Relaxed structures from a DFT study of the reaction GeH2(g) + H* → GeH3* (insertion in a surface bond) at a surface Si atom on H-covered Si(001)-2×1

They can include metastable forms and reference structures, such as a clean host or a free molecule. Learned potentials proposed many of the starting structures, and made any amorphous part.

A slab (GeH50Si112), relaxed in r2SCAN+rVV10 with the first 64 atoms held:
163
Lattice="15.3748 0 0 0 15.3748 0 0 0 25" pbc="T T F"
H 1.922 0.789 6
H 5.766 0.789 6
H 9.609 0.789 6
H 13.453 0.789 6
H 1.922 3.055 6
H 5.766 3.055 6
H 9.609 3.055 6
H 13.453 3.055 6
H 1.922 4.633 6
H 5.766 4.633 6
H 9.609 4.633 6
H 13.453 4.633 6
H 1.922 6.899 6
H 5.766 6.899 6
H 9.609 6.899 6
H 13.453 6.899 6
H 1.922 8.476 6
H 5.766 8.476 6
H 9.609 8.476 6
H 13.453 8.476 6
H 1.922 10.742 6
H 5.766 10.742 6
H 9.609 10.742 6
H 13.453 10.742 6
H 1.922 12.32 6
H 5.766 12.32 6
H 9.609 12.32 6
H 13.453 12.32 6
H 1.922 14.586 6
H 5.766 14.586 6
H 9.609 14.586 6
H 13.453 14.586 6
Si 1.922 1.922 6.968
Si 5.766 1.922 6.968
Si 9.609 1.922 6.968
Si 13.453 1.922 6.968
Si 1.922 5.766 6.968
Si 5.766 5.766 6.968
Si 9.609 5.766 6.968
Si 13.453 5.766 6.968
Si 1.922 9.609 6.968
Si 5.766 9.609 6.968
Si 9.609 9.609 6.968
Si 13.453 9.609 6.968
Si 1.922 13.453 6.968
Si 5.766 13.453 6.968
Si 9.609 13.453 6.968
Si 13.453 13.453 6.968
Si 0 1.922 8.327
Si 3.844 1.922 8.327
Si 7.687 1.922 8.327
Si 11.531 1.922 8.327
Si 0 5.766 8.327
Si 3.844 5.766 8.327
Si 7.687 5.766 8.327
Si 11.531 5.766 8.327
Si 0 9.609 8.327
Si 3.844 9.609 8.327
Si 7.687 9.609 8.327
Si 11.531 9.609 8.327
Si 0 13.453 8.327
Si 3.844 13.453 8.327
Si 7.687 13.453 8.327
Si 11.531 13.453 8.327
Si 3.877 0 9.685
Si 7.654 0 9.685
Si 11.564 0 9.684
Si 15.342 0 9.684
Si 3.876 3.844 9.684
Si 7.655 3.844 9.684
Si 11.565 3.843 9.683
Si 15.34 3.843 9.682
Si 3.877 7.687 9.685
Si 7.655 7.687 9.685
Si 11.564 7.687 9.685
Si 15.341 7.687 9.684
Si 3.876 11.531 9.684
Si 7.655 11.531 9.684
Si 11.565 11.531 9.683
Si 15.34 11.532 9.682
Si 1.922 0 10.959
Si 9.609 0 10.959
Si 1.919 3.841 10.955
Si 9.611 3.842 10.957
Si 1.92 7.687 10.958
Si 9.611 7.687 10.96
Si 1.919 11.534 10.955
Si 9.611 11.532 10.957
Si 5.766 0 11.127
Si 13.453 0 11.126
Si 5.766 3.845 11.124
Si 13.453 3.843 11.126
Si 5.766 7.687 11.127
Si 13.453 7.687 11.128
Si 5.766 11.53 11.124
Si 13.453 11.531 11.127
Si 1.921 1.922 12.274
Si 9.609 1.922 12.275
Si 1.912 5.762 12.27
Si 9.616 5.763 12.274
Si 1.912 9.613 12.27
Si 9.616 9.612 12.274
Si 1.922 13.453 12.275
Si 9.609 13.453 12.275
Si 5.766 1.924 12.528
Si 13.453 1.921 12.528
Si 5.768 5.765 12.527
Si 13.453 5.764 12.53
Si 5.768 9.61 12.527
Si 13.453 9.61 12.53
Si 5.766 13.451 12.528
Si 13.453 13.453 12.528
Si 0.109 1.921 13.768
Si 3.734 1.923 13.768
Si 7.797 1.923 13.769
Si 11.422 1.922 13.768
Si 0.108 5.765 13.772
Si 3.732 5.75 13.751
Si 7.799 5.755 13.761
Si 11.424 5.765 13.771
Si 0.108 9.609 13.772
Si 3.732 9.624 13.751
Si 7.799 9.62 13.761
Si 11.424 9.609 13.772
Si 0.109 13.453 13.768
Si 3.735 13.452 13.768
Si 7.797 13.452 13.769
Si 11.422 13.453 13.768
Si 3.15 7.687 14.938
Si 0.718 0 14.988
Si 3.126 0 14.987
Si 8.405 0 14.988
Si 10.813 0 14.988
Si 0.716 3.842 14.99
Si 3.123 3.843 14.992
Si 8.408 3.842 14.993
Si 10.816 3.843 14.99
Si 0.716 7.687 14.994
Si 8.39 7.687 14.955
Si 10.82 7.687 14.993
Si 0.716 11.532 14.99
Si 3.124 11.532 14.992
Si 8.408 11.532 14.993
Si 10.816 11.532 14.99
Ge 5.72 7.686 16.059
H 0.183 0 16.381
H 3.662 0 16.381
H 7.87 0 16.381
H 11.348 0 16.381
H 0.179 3.841 16.383
H 7.868 3.847 16.384
H 11.353 3.841 16.383
H 3.666 3.851 16.382
H 0.193 7.687 16.393
H 3.605 7.685 16.404
H 7.936 7.687 16.411
H 11.351 7.687 16.389
H 0.179 11.533 16.383
H 3.666 11.524 16.382
H 7.868 11.527 16.384
H 11.353 11.535 16.383
H 5.712 6.502 17.089
H 5.713 8.855 17.106

A slab (GeH50Si112), relaxed in r2SCAN+rVV10 with the first 64 atoms held:
163
Lattice="15.3748 0 0 0 15.3748 0 0 0 25" pbc="T T F"
H 1.922 0.789 6
H 5.766 0.789 6
H 9.609 0.789 6
H 13.453 0.789 6
H 1.922 3.055 6
H 5.766 3.055 6
H 9.609 3.055 6
H 13.453 3.055 6
H 1.922 4.633 6
H 5.766 4.633 6
H 9.609 4.633 6
H 13.453 4.633 6
H 1.922 6.899 6
H 5.766 6.899 6
H 9.609 6.899 6
H 13.453 6.899 6
H 1.922 8.476 6
H 5.766 8.476 6
H 9.609 8.476 6
H 13.453 8.476 6
H 1.922 10.742 6
H 5.766 10.742 6
H 9.609 10.742 6
H 13.453 10.742 6
H 1.922 12.32 6
H 5.766 12.32 6
H 9.609 12.32 6
H 13.453 12.32 6
H 1.922 14.586 6
H 5.766 14.586 6
H 9.609 14.586 6
H 13.453 14.586 6
Si 1.922 1.922 6.968
Si 5.766 1.922 6.968
Si 9.609 1.922 6.968
Si 13.453 1.922 6.968
Si 1.922 5.766 6.968
Si 5.766 5.766 6.968
Si 9.609 5.766 6.968
Si 13.453 5.766 6.968
Si 1.922 9.609 6.968
Si 5.766 9.609 6.968
Si 9.609 9.609 6.968
Si 13.453 9.609 6.968
Si 1.922 13.453 6.968
Si 5.766 13.453 6.968
Si 9.609 13.453 6.968
Si 13.453 13.453 6.968
Si 0 1.922 8.327
Si 3.844 1.922 8.327
Si 7.687 1.922 8.327
Si 11.531 1.922 8.327
Si 0 5.766 8.327
Si 3.844 5.766 8.327
Si 7.687 5.766 8.327
Si 11.531 5.766 8.327
Si 0 9.609 8.327
Si 3.844 9.609 8.327
Si 7.687 9.609 8.327
Si 11.531 9.609 8.327
Si 0 13.453 8.327
Si 3.844 13.453 8.327
Si 7.687 13.453 8.327
Si 11.531 13.453 8.327
Si 3.876 0 9.685
Si 7.654 0 9.685
Si 11.563 0 9.685
Si 15.342 0 9.685
Si 3.875 3.843 9.684
Si 7.653 3.844 9.685
Si 11.566 3.842 9.681
Si 15.343 3.844 9.685
Si 3.874 7.687 9.684
Si 7.654 7.687 9.684
Si 11.566 7.687 9.682
Si 15.343 7.687 9.685
Si 3.875 11.531 9.684
Si 7.653 11.531 9.685
Si 11.567 11.533 9.681
Si 15.343 11.531 9.685
Si 1.922 0 10.96
Si 9.608 0 10.96
Si 1.922 3.845 10.961
Si 9.612 3.838 10.951
Si 1.922 7.687 10.963
Si 9.611 7.687 10.953
Si 1.922 11.529 10.961
Si 9.613 11.537 10.951
Si 5.765 0 11.128
Si 13.453 0 11.126
Si 5.762 3.846 11.127
Si 13.452 3.843 11.126
Si 5.763 7.687 11.124
Si 13.453 7.688 11.126
Si 5.762 11.53 11.127
Si 13.452 11.532 11.126
Si 1.922 1.922 12.275
Si 9.608 1.922 12.275
Si 1.924 5.766 12.28
Si 9.616 5.76 12.262
Si 1.925 9.608 12.281
Si 9.618 9.614 12.261
Si 1.922 13.452 12.276
Si 9.608 13.453 12.275
Si 5.763 1.924 12.529
Si 13.453 1.922 12.528
Si 5.754 5.769 12.528
Si 13.452 5.765 12.527
Si 5.754 9.606 12.528
Si 13.452 9.61 12.527
Si 5.763 13.452 12.529
Si 13.453 13.453 12.529
Si 7.794 5.75 13.743
Si 7.796 9.627 13.739
Si 0.109 1.922 13.769
Si 3.733 1.924 13.771
Si 7.795 1.924 13.769
Si 11.421 1.922 13.768
Si 0.105 5.764 13.766
Si 3.732 5.771 13.784
Si 11.42 5.763 13.766
Si 0.106 9.611 13.766
Si 3.733 9.604 13.786
Si 11.42 9.612 13.767
Si 0.109 13.452 13.769
Si 3.733 13.451 13.772
Si 7.795 13.451 13.769
Si 11.421 13.453 13.768
Si 8.401 7.69 14.896
Si 0.717 0 14.988
Si 3.125 0 14.989
Si 8.404 0 14.988
Si 10.812 0 14.988
Si 0.716 3.844 14.989
Si 3.124 3.845 14.996
Si 8.405 3.847 14.99
Si 10.812 3.843 14.989
Si 0.699 7.687 14.987
Si 3.105 7.687 14.997
Si 10.813 7.687 14.988
Si 0.716 11.53 14.99
Si 3.125 11.53 14.996
Si 8.404 11.527 14.989
Si 10.812 11.532 14.989
H 5.916 6.56 15.813
H 5.915 8.843 15.879
H 0.181 0 16.382
H 3.66 0.001 16.383
H 7.869 0 16.382
H 11.347 0.001 16.382
H 0.176 3.843 16.381
H 3.657 3.841 16.39
H 11.348 3.847 16.382
H 7.861 3.863 16.38
H 0.155 7.687 16.378
H 3.59 7.685 16.418
H 7.954 7.692 16.429
H 11.314 7.687 16.394
H 0.177 11.531 16.382
H 3.659 11.533 16.39
H 7.858 11.509 16.379
H 11.348 11.529 16.382
Ge 6.194 7.671 16.913

A slab (GeH50Si112), relaxed in r2SCAN+rVV10 with the first 64 atoms held:
163
Lattice="15.3748 0 0 0 15.3748 0 0 0 25" pbc="T T F"
H 1.922 0.789 6
H 5.766 0.789 6
H 9.609 0.789 6
H 13.453 0.789 6
H 1.922 3.055 6
H 5.766 3.055 6
H 9.609 3.055 6
H 13.453 3.055 6
H 1.922 4.633 6
H 5.766 4.633 6
H 9.609 4.633 6
H 13.453 4.633 6
H 1.922 6.899 6
H 5.766 6.899 6
H 9.609 6.899 6
H 13.453 6.899 6
H 1.922 8.476 6
H 5.766 8.476 6
H 9.609 8.476 6
H 13.453 8.476 6
H 1.922 10.742 6
H 5.766 10.742 6
H 9.609 10.742 6
H 13.453 10.742 6
H 1.922 12.32 6
H 5.766 12.32 6
H 9.609 12.32 6
H 13.453 12.32 6
H 1.922 14.586 6
H 5.766 14.586 6
H 9.609 14.586 6
H 13.453 14.586 6
Si 1.922 1.922 6.968
Si 5.766 1.922 6.968
Si 9.609 1.922 6.968
Si 13.453 1.922 6.968
Si 1.922 5.766 6.968
Si 5.766 5.766 6.968
Si 9.609 5.766 6.968
Si 13.453 5.766 6.968
Si 1.922 9.609 6.968
Si 5.766 9.609 6.968
Si 9.609 9.609 6.968
Si 13.453 9.609 6.968
Si 1.922 13.453 6.968
Si 5.766 13.453 6.968
Si 9.609 13.453 6.968
Si 13.453 13.453 6.968
Si 0 1.922 8.327
Si 3.844 1.922 8.327
Si 7.687 1.922 8.327
Si 11.531 1.922 8.327
Si 0 5.766 8.327
Si 3.844 5.766 8.327
Si 7.687 5.766 8.327
Si 11.531 5.766 8.327
Si 0 9.609 8.327
Si 3.844 9.609 8.327
Si 7.687 9.609 8.327
Si 11.531 9.609 8.327
Si 0 13.453 8.327
Si 3.844 13.453 8.327
Si 7.687 13.453 8.327
Si 11.531 13.453 8.327
Si 3.876 0 9.683
Si 7.654 0 9.684
Si 11.565 0.001 9.683
Si 15.342 0 9.685
Si 3.875 3.843 9.683
Si 7.654 3.844 9.683
Si 11.566 3.843 9.683
Si 15.343 3.843 9.684
Si 3.875 7.688 9.684
Si 7.654 7.688 9.684
Si 11.565 7.688 9.684
Si 15.342 7.688 9.685
Si 3.876 11.53 9.685
Si 7.655 11.53 9.685
Si 11.565 11.53 9.684
Si 15.342 11.53 9.686
Si 1.922 -0.001 10.958
Si 9.611 0.002 10.955
Si 1.922 3.843 10.959
Si 9.61 3.842 10.955
Si 1.921 7.688 10.96
Si 9.609 7.692 10.957
Si 1.922 11.529 10.96
Si 9.611 11.532 10.958
Si 5.764 0 11.124
Si 5.764 3.842 11.123
Si 13.454 3.842 11.125
Si 5.764 7.688 11.124
Si 13.452 7.689 11.128
Si 5.765 11.53 11.127
Si 13.452 11.53 11.129
Si 13.453 15.373 11.127
Si 1.922 1.921 12.274
Si 9.609 1.922 12.274
Si 1.923 5.765 12.275
Si 9.617 5.767 12.266
Si 1.922 9.608 12.279
Si 9.605 9.61 12.278
Si 1.922 13.452 12.275
Si 9.612 13.455 12.269
Si 5.764 1.922 12.526
Si 13.453 1.921 12.528
Si 5.759 5.765 12.521
Si 13.457 5.763 12.525
Si 5.758 9.607 12.53
Si 13.45 9.609 12.534
Si 5.763 13.454 12.524
Si 13.452 13.452 12.531
Si 7.796 5.764 13.746
Si 0.11 1.921 13.768
Si 3.734 1.921 13.767
Si 7.795 1.924 13.766
Si 11.421 1.92 13.767
Si 0.111 5.764 13.768
Si 3.734 5.766 13.77
Si 11.427 5.759 13.764
Si 0.109 9.608 13.772
Si 3.733 9.607 13.776
Si 7.785 9.627 13.771
Si 11.415 9.611 13.778
Si 0.109 13.452 13.769
Si 3.735 13.452 13.769
Si 7.797 13.457 13.754
Si 11.419 13.45 13.77
Si 0.718 -0.001 14.988
Si 3.127 -0.001 14.987
Si 8.402 0 14.983
Si 10.81 -0.001 14.987
Si 0.719 3.842 14.987
Si 3.127 3.842 14.988
Si 10.812 3.842 14.985
Si 8.404 3.85 14.98
Si 0.717 7.685 14.99
Si 3.126 7.685 14.995
Si 8.421 7.696 14.951
Si 10.823 7.676 14.99
Si 0.719 11.531 14.99
Si 3.128 11.531 14.992
Si 8.393 11.546 14.993
Si 10.802 11.534 14.998
H 0.183 0 16.381
H 3.663 0.001 16.381
H 11.344 0.001 16.381
H 0.183 3.842 16.381
H 3.663 3.842 16.381
H 11.344 3.847 16.38
H 7.864 3.864 16.372
H 7.88 7.106 16.397
H 0.178 7.683 16.382
H 3.658 7.681 16.389
H 11.325 7.67 16.395
H 0.182 11.532 16.383
H 3.664 11.534 16.386
H 11.338 11.536 16.391
H 7.838 11.581 16.375
H 7.864 15.368 16.375
H 6.429 8.959 16.6
H 8.685 9.192 17.038
Ge 7.492 8.287 17.562
